Computed properties of Ca8Co (Fm-3m)

This crystal was modelled from Ca8Rh (Fm-3m; itself a constructed crystal) by replacing Rh by Co.

Structure relaxed by r2SCAN in a DFT program. Relaxed separately: the hybrid HSE06, PBEsol and the machine-learned potential PET-OMat-S.

Computing times, on virtual CPUs of a shared AMD EPYC server
Method | k-points | One run
r2SCAN | 5×5×5 | 30 s on 1 CPU
PBEsol | 5×5×5 | 14 s on 1 CPU
HISS | 5×5×5 | 52 s on 6 CPUs
HSE06 | 5×5×5 | 47 s on 6 CPUs
PET-OMat-S | n/a | under 1 s on 1 CPU
One run is the wall time to compute the 9-atom cell from scratch, at fixed geometry with those k-points, plus any analysis of its bands, orbitals and charges, which differs between methods.

The properties listed below are for a state with no moment on Co. HSE06 tends to make a metal's bands too wide and its moments too large, so a GGA is often nearer to measurement. The density of states is a broadened average over interpolated bands, and can be 20% or more from the value at the Fermi level itself.

The crystal is cubic, Fm-3m (No. 225), with a = 11.141 Å. Its sites are Ca 8c (1/4, 1/4, 1/4), 24e (0, 0, 0.2428); Co 4a (0, 0, 0).

Property | Method and value
Formation energy (eV/atom) | r2SCAN gives 0.108, HSE06 gives 0.153, PBEsol gives 0.058, PET-OMat-S gives 0.055
Volume per atom (Å³) | r2SCAN gives 38.41, HSE06 gives 38.97, PBEsol gives 36.30, PET-OMat-S gives 37.88
Bulk modulus (GPa) | r2SCAN gives 19, HSE06 gives 18, PBEsol gives 19, PET-OMat-S gives 20
Density of states at E_F (states/eV per atom) | r2SCAN gives 0.75, HSE06 gives 0.58, PBEsol gives 0.78
Shear modulus (GPa) | r2SCAN gives 9, HSE06 gives 9, PBEsol gives 10, PET-OMat-S gives 7
Debye temperature from elasticity (K) | r2SCAN gives 217, HSE06 gives 214, PBEsol gives 223, PET-OMat-S gives 195
Highest phonon at Γ (cm⁻¹) | HSE06 gives 191, PBEsol gives 199, PET-OMat-S gives 195

It has no band gap in r2SCAN, and the states at the Fermi level are mainly Ca d, Ca p and Ca s. It has none in HISS or HSE06 either. With 7×7×7 k-points in place of 5×5×5, r2SCAN gives a density of states at E_F of 0.96 states/eV per atom.

At 0 K, PBEsol finds no imaginary vibration at the zone centre. In r2SCAN it is unstable against its elements.